Relaxed structures from a DFT study of these cases:
- (2,4-dimethylpentadienyl)(ethylcyclopentadienyl)ruthenium adsorbed on a full inhibitor layer of acetic acid (bound by AcOH → C2H3O2* + ½ H2; 7.6 per nm²) on bare Ru(0001)
- the reaction Ru(EtCp)(dmpd) → C14H19Ru* + H* (by C-H scission; Ru(EtCp)(dmpd) = (2,4-dimethylpentadienyl)(ethylcyclopentadienyl)ruthenium) at a full inhibitor layer of acetic acid (bound by AcOH → C2H3O2* + ½ H2; 7.6 per nm²) on bare Ru(0001)
- the reaction [C2H3O2]* + Ru(EtCp)(dmpd) → dmpd* + [C2H3O2]Ru(EtCp)* (Ru(EtCp)(dmpd) = (2,4-dimethylpentadienyl)(ethylcyclopentadienyl)ruthenium) at a full inhibitor layer of acetic acid (bound by AcOH → C2H3O2* + ½ H2; 7.6 per nm²) on bare Ru(0001)
- (2,4-dimethylpentadienyl)(ethylcyclopentadienyl)ruthenium adsorbed on a full inhibitor layer of acetic acid (bound by AcOH → C2H3O2* + ½ H2; 7.6 per nm²), less one molecule per cell, on bare Ru(0001)
- the reaction Ru(EtCp)(dmpd) → C14H19Ru* + H* (by C-H scission; Ru(EtCp)(dmpd) = (2,4-dimethylpentadienyl)(ethylcyclopentadienyl)ruthenium) at a full inhibitor layer of acetic acid (bound by AcOH → C2H3O2* + ½ H2; 7.6 per nm²), less one molecule per cell, on bare Ru(0001)
- the reaction [C2H3O2]* + Ru(EtCp)(dmpd) → dmpd* + [C2H3O2]Ru(EtCp)* (Ru(EtCp)(dmpd) = (2,4-dimethylpentadienyl)(ethylcyclopentadienyl)ruthenium) at a full inhibitor layer of acetic acid (bound by AcOH → C2H3O2* + ½ H2; 7.6 per nm²), less one molecule per cell, on bare Ru(0001)

They can include metastable forms and reference structures, such as a clean host or a free molecule. Learned potentials proposed many of the starting structures, and made any amorphous part.

A slab (C36H53O22Ru101), relaxed in r2SCAN+rVV10 with the first 50 atoms held:
212
Lattice="13.485 0 0 -6.7425 11.6784 0 0 0 30" pbc="T T F"
Ru 0 1.557 6
Ru 2.697 1.557 6
Ru 5.394 1.557 6
Ru 8.091 1.557 6
Ru 10.788 1.557 6
Ru -1.349 3.893 6
Ru 1.348 3.893 6
Ru 4.045 3.893 6
Ru 6.742 3.893 6
Ru 9.439 3.893 6
Ru -2.697 6.229 6
Ru 0 6.229 6
Ru 2.697 6.229 6
Ru 5.394 6.229 6
Ru 8.091 6.229 6
Ru -4.046 8.564 6
Ru -1.349 8.564 6
Ru 1.348 8.564 6
Ru 4.045 8.564 6
Ru 6.742 8.564 6
Ru -5.394 10.9 6
Ru -2.697 10.9 6
Ru 0 10.9 6
Ru 2.697 10.9 6
Ru 5.394 10.9 6
Ru 1.348 0.779 8.126
Ru 4.045 0.779 8.126
Ru 6.742 0.779 8.126
Ru 9.439 0.779 8.126
Ru 12.136 0.779 8.126
Ru 0 3.114 8.126
Ru 2.697 3.114 8.126
Ru 5.394 3.114 8.126
Ru 8.091 3.114 8.126
Ru 10.788 3.114 8.126
Ru -1.349 5.45 8.126
Ru 1.348 5.45 8.126
Ru 4.045 5.45 8.126
Ru 6.742 5.45 8.126
Ru 9.439 5.45 8.126
Ru -2.697 7.786 8.126
Ru 0 7.786 8.126
Ru 2.697 7.786 8.126
Ru 5.394 7.786 8.126
Ru 8.091 7.786 8.126
Ru -4.046 10.121 8.126
Ru -1.349 10.121 8.126
Ru 1.348 10.121 8.126
Ru 4.045 10.121 8.126
Ru 6.742 10.121 8.126
Ru 0.005 1.564 10.243
Ru 4.051 3.888 10.246
Ru 2.689 6.226 10.243
Ru 5.387 6.224 10.242
Ru -4.042 8.556 10.247
Ru 4.043 8.565 10.24
Ru 6.748 8.562 10.247
Ru -5.395 10.902 10.242
Ru 5.395 10.909 10.238
Ru 2.703 1.554 10.255
Ru 5.401 1.552 10.262
Ru 8.09 1.553 10.261
Ru 10.789 1.562 10.26
Ru -1.349 3.892 10.257
Ru 1.351 3.897 10.254
Ru 6.748 3.894 10.259
Ru 9.44 3.889 10.268
Ru -2.705 6.226 10.251
Ru -0.004 6.23 10.253
Ru 8.091 6.224 10.254
Ru -1.351 8.566 10.259
Ru 1.35 8.566 10.251
Ru -2.696 10.895 10.261
Ru -0.006 10.898 10.263
Ru 2.698 10.904 10.259
Ru 1.351 0.742 12.281
Ru 6.775 0.745 12.309
Ru 4.068 0.786 12.306
Ru 9.489 0.791 12.316
Ru 12.144 0.777 12.279
Ru 0.037 3.111 12.294
Ru 2.679 3.121 12.289
Ru 5.393 3.087 12.296
Ru 8.096 3.122 12.302
Ru 10.82 3.14 12.311
Ru -1.372 5.445 12.284
Ru 4.045 5.448 12.267
Ru 1.337 5.482 12.296
Ru 6.687 5.477 12.31
Ru 9.39 5.452 12.316
Ru -2.707 7.79 12.294
Ru 0.023 7.774 12.289
Ru 2.738 7.805 12.284
Ru 5.425 7.802 12.258
Ru 8.069 7.796 12.289
Ru -4.089 10.125 12.294
Ru -1.377 10.088 12.317
Ru 1.341 10.13 12.294
Ru 4.066 10.097 12.287
Ru 6.73 10.09 12.268
H 6.734 8.562 13.411
O 1.347 0.521 14.337
O 12.034 0.736 14.323
O 8.134 3.291 14.343
O -1.462 5.336 14.336
O 4.127 5.481 14.303
O 0.164 7.638 14.343
O -2.684 7.937 14.342
O 6.955 0.543 14.373
O 9.79 0.821 14.392
O 4.211 0.934 14.379
O 5.329 2.881 14.351
O 0.259 3.087 14.356
O 2.499 3.13 14.352
O 11.005 3.342 14.399
O 9.111 5.319 14.398
O 6.362 5.595 14.407
O 1.293 5.701 14.362
O 2.993 7.946 14.359
O -1.538 9.87 14.382
O 4.14 9.868 14.374
O -4.306 10.247 14.373
O 1.294 10.258 14.355
C 10.93 0.791 14.932
C 4.829 1.882 14.937
C 1.381 3.078 14.931
C 8.565 4.313 14.942
C -1.954 4.35 14.945
C 5.215 5.523 14.935
C 0.77 6.699 14.926
C -2.149 8.914 14.938
C 3.6 8.882 14.947
C -4.837 11.241 14.94
C 0.776 11.248 14.943
H 6.938 8.557 15.885
H 8.068 7.128 16.164
C 11.028 0.816 16.429
C 5.001 1.833 16.428
C 1.389 3.03 16.43
C 8.407 4.289 16.435
C -1.9 4.424 16.444
C 5.1 5.503 16.428
C 0.85 6.783 16.423
C 3.773 8.773 16.433
C -2.234 8.908 16.435
C 0.816 11.242 16.442
C -4.821 11.3 16.434
C 7.527 7.968 16.581
H 4.757 8.34 16.638
H 2.746 0.269 16.735
H 11.721 1.606 16.717
H 5.999 2.193 16.676
H 7.345 4.361 16.659
H 4.087 5.784 16.712
H 0.88 7.828 16.727
H 0.994 0.059 16.799
H 7.66 0.578 16.821
H 4.868 0.82 16.798
H 2.262 2.492 16.786
H 0.485 2.551 16.8
H 8.766 3.333 16.816
H 1.439 4.053 16.811
H -0.862 4.307 16.754
H 5.276 4.483 16.77
H -2.243 5.41 16.761
H 1.729 6.253 16.786
H -3.143 8.397 16.752
H -1.37 8.37 16.83
H -2.22 9.925 16.821
H 1.633 10.616 16.794
H -0.124 10.824 16.807
H 4.72 11.551 16.763
H 10.059 0.968 16.897
H 4.273 2.492 16.904
H 10.986 3.65 16.91
H 8.929 5.114 16.911
H 5.834 6.166 16.888
H -0.042 6.327 16.855
H 3.019 8.125 16.868
H 3.74 9.754 16.9
H -4.672 10.312 16.856
H 6.157 9.877 17.676
C 7.64 8.336 17.911
C 6.844 9.449 18.401
H 8.597 6.538 18.588
H 3.856 6.803 18.781
C 8.341 7.542 18.927
H 5.893 5.048 19.111
H 4.858 10.91 19.34
H -4.306 8.009 19.438
C 4.507 6.736 19.639
C 6.767 9.958 19.72
C 5.584 5.81 19.812
Ru 6.452 7.823 19.848
H 12.876 0.322 19.902
C 5.714 10.995 20.013
H -4.842 9.303 20.647
C 4.422 7.533 20.811
C 7.573 9.416 20.769
H 7.839 4.736 20.903
H 3.718 8.332 20.991
H 5.359 10.903 21.04
C 6.191 6.043 21.091
C 7.286 5.231 21.707
C 5.469 7.128 21.687
H 7.288 9.725 21.772
H 8.716 6.824 21.975
H 6.838 4.43 22.309
C 8.25 6.037 22.569
H 5.684 7.567 22.649
H 9.029 5.396 22.983
H 7.734 6.511 23.406

A slab (C36H53O22Ru101), relaxed in r2SCAN+rVV10 with the first 50 atoms held:
212
Lattice="13.485 0 0 -6.7425 11.6784 0 0 0 30" pbc="T T F"
Ru 0 1.557 6
Ru 2.697 1.557 6
Ru 5.394 1.557 6
Ru 8.091 1.557 6
Ru 10.788 1.557 6
Ru -1.349 3.893 6
Ru 1.348 3.893 6
Ru 4.045 3.893 6
Ru 6.742 3.893 6
Ru 9.439 3.893 6
Ru -2.697 6.229 6
Ru 0 6.229 6
Ru 2.697 6.229 6
Ru 5.394 6.229 6
Ru 8.091 6.229 6
Ru -4.046 8.564 6
Ru -1.349 8.564 6
Ru 1.348 8.564 6
Ru 4.045 8.564 6
Ru 6.742 8.564 6
Ru -5.394 10.9 6
Ru -2.697 10.9 6
Ru 0 10.9 6
Ru 2.697 10.9 6
Ru 5.394 10.9 6
Ru 1.348 0.779 8.126
Ru 4.045 0.779 8.126
Ru 6.742 0.779 8.126
Ru 9.439 0.779 8.126
Ru 12.136 0.779 8.126
Ru 0 3.114 8.126
Ru 2.697 3.114 8.126
Ru 5.394 3.114 8.126
Ru 8.091 3.114 8.126
Ru 10.788 3.114 8.126
Ru -1.349 5.45 8.126
Ru 1.348 5.45 8.126
Ru 4.045 5.45 8.126
Ru 6.742 5.45 8.126
Ru 9.439 5.45 8.126
Ru -2.697 7.786 8.126
Ru 0 7.786 8.126
Ru 2.697 7.786 8.126
Ru 5.394 7.786 8.126
Ru 8.091 7.786 8.126
Ru -4.046 10.121 8.126
Ru -1.349 10.121 8.126
Ru 1.348 10.121 8.126
Ru 4.045 10.121 8.126
Ru 6.742 10.121 8.126
Ru 0.004 1.563 10.245
Ru 2.691 6.225 10.249
Ru 5.385 6.223 10.245
Ru -4.042 8.555 10.249
Ru 4.043 8.564 10.239
Ru 6.747 8.561 10.247
Ru -5.394 10.902 10.243
Ru 5.396 10.911 10.238
Ru 2.702 1.555 10.256
Ru 5.399 1.553 10.26
Ru 8.089 1.552 10.252
Ru 10.791 1.562 10.259
Ru -1.348 3.893 10.257
Ru 1.351 3.898 10.255
Ru 4.05 3.89 10.252
Ru 6.744 3.895 10.256
Ru 9.442 3.891 10.263
Ru -2.705 6.228 10.252
Ru -0.003 6.23 10.254
Ru 8.092 6.224 10.255
Ru -1.351 8.565 10.259
Ru 1.35 8.566 10.253
Ru -2.698 10.895 10.26
Ru -0.005 10.896 10.262
Ru 2.696 10.902 10.256
Ru 1.35 0.74 12.283
Ru 6.772 0.748 12.299
Ru 4.064 0.785 12.303
Ru 9.484 0.791 12.304
Ru 12.14 0.777 12.287
Ru 0.037 3.111 12.293
Ru 2.677 3.122 12.291
Ru 5.392 3.084 12.301
Ru 8.097 3.119 12.283
Ru 10.82 3.14 12.309
Ru -1.371 5.445 12.285
Ru 9.393 5.447 12.318
Ru 1.339 5.482 12.301
Ru 4.049 5.451 12.286
Ru 6.691 5.474 12.307
Ru -2.707 7.79 12.3
Ru 0.026 7.774 12.29
Ru 2.739 7.807 12.286
Ru 5.427 7.802 12.258
Ru 8.069 7.795 12.29
Ru -4.087 10.123 12.296
Ru -1.378 10.091 12.311
Ru 1.34 10.133 12.302
Ru 4.065 10.1 12.278
Ru 6.73 10.089 12.266
H 6.732 8.557 13.421
O 1.318 0.493 14.34
O 12.007 0.742 14.342
O 8.136 3.259 14.306
O -1.451 5.332 14.336
O 4.163 5.49 14.341
O 0.181 7.642 14.342
O 6.928 0.561 14.351
O 9.762 0.83 14.366
O 4.179 0.926 14.372
O 5.309 2.869 14.361
O 0.255 3.079 14.354
O 2.493 3.126 14.355
O 11.017 3.336 14.401
O 9.122 5.28 14.403
O 6.401 5.573 14.402
O 1.305 5.703 14.371
O -2.643 7.935 14.353
O 3.011 7.956 14.366
O -1.518 9.88 14.369
O 4.141 9.888 14.354
O -4.327 10.221 14.377
O 1.284 10.285 14.379
C 10.893 0.797 14.929
C 4.768 1.887 14.94
C 1.374 3.061 14.932
C -1.917 4.333 14.945
C 8.561 4.273 14.925
C 0.798 6.712 14.93
C -2.061 8.891 14.939
C 3.623 8.896 14.936
C -4.921 11.181 14.94
C 0.747 11.277 14.942
C 5.263 5.508 14.951
H 7.36 7.808 16.023
H 9.076 7.162 16.144
C 10.904 0.809 16.43
C 4.84 1.873 16.44
C 1.384 2.966 16.429
C 8.398 4.194 16.411
C -1.813 4.392 16.441
C 0.92 6.84 16.421
C 3.795 8.827 16.427
C -2.021 8.859 16.436
C -5.074 11.135 16.43
C 0.756 11.342 16.441
C 5.211 5.456 16.45
H 7.481 3.645 16.613
C 8.219 7.588 16.648
H 0.774 0.001 16.729
H 5.871 2.044 16.747
H 2.121 2.23 16.74
H -0.783 4.615 16.708
H 1.125 7.88 16.668
H 4.695 9.368 16.714
H 7.959 0.603 16.75
H 4.493 0.921 16.836
H 11.901 1.036 16.801
H 10.181 1.536 16.797
H 0.404 2.685 16.804
H 4.226 2.682 16.837
H 9.222 3.612 16.822
H 1.675 3.934 16.843
H 5.524 4.46 16.759
H -2.439 5.212 16.801
H 4.193 5.621 16.797
H 1.713 6.198 16.799
H 3.842 7.794 16.762
H -2.229 7.857 16.802
H -1.047 9.196 16.785
H -2.789 9.53 16.827
H -5.116 10.101 16.767
H -0.273 11.334 16.8
H 3.858 11.505 16.795
H 11.37 3.459 16.909
H 8.372 5.179 16.874
H 5.906 6.168 16.898
H -0.028 6.571 16.888
H 2.942 9.303 16.913
H 1.294 10.502 16.871
H -4.207 11.612 16.892
H 6.159 8.49 17.93
C 8.228 7.903 17.998
H -3.505 6.771 18.499
H 6.862 4.18 18.611
C 7.018 8.451 18.593
H 9.798 4.478 18.876
C -4.187 7.51 18.923
H 8.744 2.219 19.138
H -3.641 8.3 19.431
H 10.466 2.169 19.533
C 6.996 4.628 19.582
H 4.643 8.714 19.692
C 9.501 2.577 19.841
C 9.535 4.106 19.869
Ru 7.577 6.793 19.94
C 6.791 8.802 19.945
H 4.946 5.372 20.073
C 8.229 4.696 20.299
H 5.254 10.243 20.343
C 5.983 5.266 20.352
C 5.387 9.156 20.357
H 10.319 4.454 20.546
H -4.675 9.132 20.732
H 9.256 2.17 20.824
C 7.838 8.691 20.913
H 5.189 8.819 21.375
C 7.971 5.364 21.535
C 6.581 5.726 21.561
H 7.517 8.767 21.949
H 8.694 5.54 22.316
H 6.077 6.236 22.368

A slab (C36H53O22Ru101, net moment 1 μB), relaxed in r2SCAN+rVV10 with the first 50 atoms held:
212
Lattice="13.485 0 0 -6.7425 11.6784 0 0 0 30" pbc="T T F"
Ru 0 1.557 6
Ru 2.697 1.557 6
Ru 5.394 1.557 6
Ru 8.091 1.557 6
Ru 10.788 1.557 6
Ru -1.349 3.893 6
Ru 1.348 3.893 6
Ru 4.045 3.893 6
Ru 6.742 3.893 6
Ru 9.439 3.893 6
Ru -2.697 6.229 6
Ru 0 6.229 6
Ru 2.697 6.229 6
Ru 5.394 6.229 6
Ru 8.091 6.229 6
Ru -4.046 8.564 6
Ru -1.349 8.564 6
Ru 1.348 8.564 6
Ru 4.045 8.564 6
Ru 6.742 8.564 6
Ru -5.394 10.9 6
Ru -2.697 10.9 6
Ru 0 10.9 6
Ru 2.697 10.9 6
Ru 5.394 10.9 6
Ru 1.348 0.779 8.126
Ru 4.045 0.779 8.126
Ru 6.742 0.779 8.126
Ru 9.439 0.779 8.126
Ru 12.136 0.779 8.126
Ru 0 3.114 8.126
Ru 2.697 3.114 8.126
Ru 5.394 3.114 8.126
Ru 8.091 3.114 8.126
Ru 10.788 3.114 8.126
Ru -1.349 5.45 8.126
Ru 1.348 5.45 8.126
Ru 4.045 5.45 8.126
Ru 6.742 5.45 8.126
Ru 9.439 5.45 8.126
Ru -2.697 7.786 8.126
Ru 0 7.786 8.126
Ru 2.697 7.786 8.126
Ru 5.394 7.786 8.126
Ru 8.091 7.786 8.126
Ru -4.046 10.121 8.126
Ru -1.349 10.121 8.126
Ru 1.348 10.121 8.126
Ru 4.045 10.121 8.126
Ru 6.742 10.121 8.126
Ru 0.005 1.564 10.243
Ru 4.05 3.888 10.248
Ru 2.689 6.226 10.244
Ru 5.387 6.224 10.242
Ru -4.042 8.555 10.249
Ru 4.043 8.565 10.24
Ru 6.748 8.562 10.247
Ru -5.394 10.902 10.242
Ru 5.395 10.909 10.238
Ru 2.703 1.555 10.256
Ru 5.401 1.553 10.262
Ru 8.09 1.553 10.259
Ru 10.789 1.562 10.26
Ru -1.349 3.893 10.258
Ru 1.351 3.897 10.254
Ru 6.746 3.894 10.258
Ru 9.441 3.891 10.267
Ru -2.706 6.227 10.254
Ru -0.005 6.23 10.253
Ru 8.092 6.224 10.256
Ru -1.351 8.564 10.258
Ru 1.35 8.566 10.251
Ru -2.698 10.896 10.26
Ru -0.005 10.898 10.261
Ru 2.698 10.904 10.259
Ru 1.351 0.742 12.281
Ru 6.775 0.746 12.306
Ru 4.067 0.786 12.305
Ru 9.489 0.792 12.316
Ru 12.144 0.777 12.278
Ru 0.036 3.111 12.292
Ru 2.678 3.121 12.291
Ru 5.392 3.087 12.299
Ru 8.097 3.121 12.293
Ru 10.82 3.14 12.311
Ru -1.372 5.445 12.285
Ru 4.044 5.449 12.27
Ru 1.337 5.482 12.295
Ru 6.687 5.477 12.31
Ru 9.39 5.451 12.322
Ru -2.707 7.791 12.3
Ru 0.023 7.774 12.289
Ru 2.738 7.805 12.286
Ru 5.427 7.803 12.257
Ru 8.069 7.796 12.289
Ru -4.088 10.124 12.295
Ru -1.375 10.092 12.308
Ru 1.341 10.132 12.294
Ru 4.066 10.098 12.284
Ru 6.73 10.089 12.267
H 6.736 8.561 13.418
O 1.345 0.517 14.339
O 12.038 0.732 14.323
O 8.133 3.27 14.328
O -1.466 5.338 14.339
O 4.125 5.482 14.31
O 0.168 7.639 14.345
O 6.953 0.549 14.369
O 9.794 0.817 14.398
O 4.203 0.931 14.378
O 5.322 2.879 14.36
O 0.251 3.088 14.353
O 2.491 3.128 14.359
O 11.002 3.342 14.403
O 9.102 5.3 14.421
O 6.361 5.602 14.414
O 1.292 5.699 14.362
O -2.665 7.951 14.358
O 2.993 7.952 14.37
O -1.521 9.888 14.365
O 4.14 9.876 14.369
O -4.311 10.24 14.381
O 1.293 10.265 14.36
C 10.936 0.776 14.934
C 4.815 1.88 14.94
C 1.37 3.08 14.932
C 8.548 4.288 14.942
C -1.969 4.357 14.947
C 5.213 5.54 14.939
C 0.772 6.698 14.926
C -2.109 8.927 14.936
C 3.596 8.895 14.947
C -4.856 11.229 14.943
C 0.773 11.256 14.942
H 7.023 8.214 15.977
H 8.502 7.117 16.064
C 11.042 0.791 16.432
C 4.964 1.832 16.434
C 1.358 3.039 16.432
C 8.34 4.228 16.429
C -1.947 4.45 16.447
C 5.094 5.55 16.434
C 0.854 6.778 16.423
C 3.768 8.81 16.438
C -2.127 8.938 16.434
C -4.893 11.271 16.439
C 0.804 11.263 16.442
H 7.265 4.182 16.591
C 7.822 7.788 16.574
H 4.737 8.347 16.64
H 11.59 1.688 16.722
H 5.975 2.141 16.697
H -2.28 5.447 16.74
H 4.119 5.943 16.713
H 0.906 7.822 16.727
H 2.542 0.363 16.779
H 7.728 0.595 16.805
H 4.771 0.829 16.809
H 0.491 2.484 16.785
H 2.269 2.587 16.811
H 8.768 3.299 16.809
H 1.306 4.064 16.804
H -0.921 4.317 16.788
H 5.153 4.519 16.787
H 1.724 6.232 16.784
H -2.895 8.27 16.814
H -1.151 8.608 16.794
H -2.3 9.952 16.795
H 1.567 10.58 16.809
H -0.169 10.935 16.808
H -5.893 11.552 16.771
H 4.892 11.612 16.753
H 10.065 0.78 16.911
H 4.264 2.53 16.895
H 10.911 3.695 16.908
H 5.895 6.127 16.895
H -0.049 6.343 16.855
H 3 8.193 16.892
H 3.771 9.804 16.879
H -4.609 10.314 16.863
H 8.752 5.086 16.951
H 6.227 9.378 17.846
C 8.01 8.184 17.92
H 9.504 6.719 18.372
C 7.047 9.092 18.498
H 6.676 4.687 18.623
C 9.021 7.603 18.788
H 4.502 6.178 19.26
H -3.751 8.259 19.278
C 6.524 5.244 19.534
H 9.118 4.407 19.667
H 4.841 9.958 19.654
Ru 7.176 7.343 19.828
C 5.383 6.038 19.868
C 6.946 9.492 19.856
H 5.85 11.299 20.218
C 5.697 10.217 20.281
C 7.45 5.286 20.624
H -4.497 9.269 20.628
C 8.75 4.547 20.688
C 7.935 9.106 20.812
H 8.559 3.541 21.081
H -3.487 6.243 21.168
C 5.597 6.569 21.174
H 5.453 9.985 21.318
H 10.752 4.672 21.507
C 9.816 5.231 21.535
C 6.871 6.109 21.631
H 4.919 7.203 21.726
H 7.653 9.263 21.851
H 9.507 5.303 22.58
H 7.326 6.36 22.577
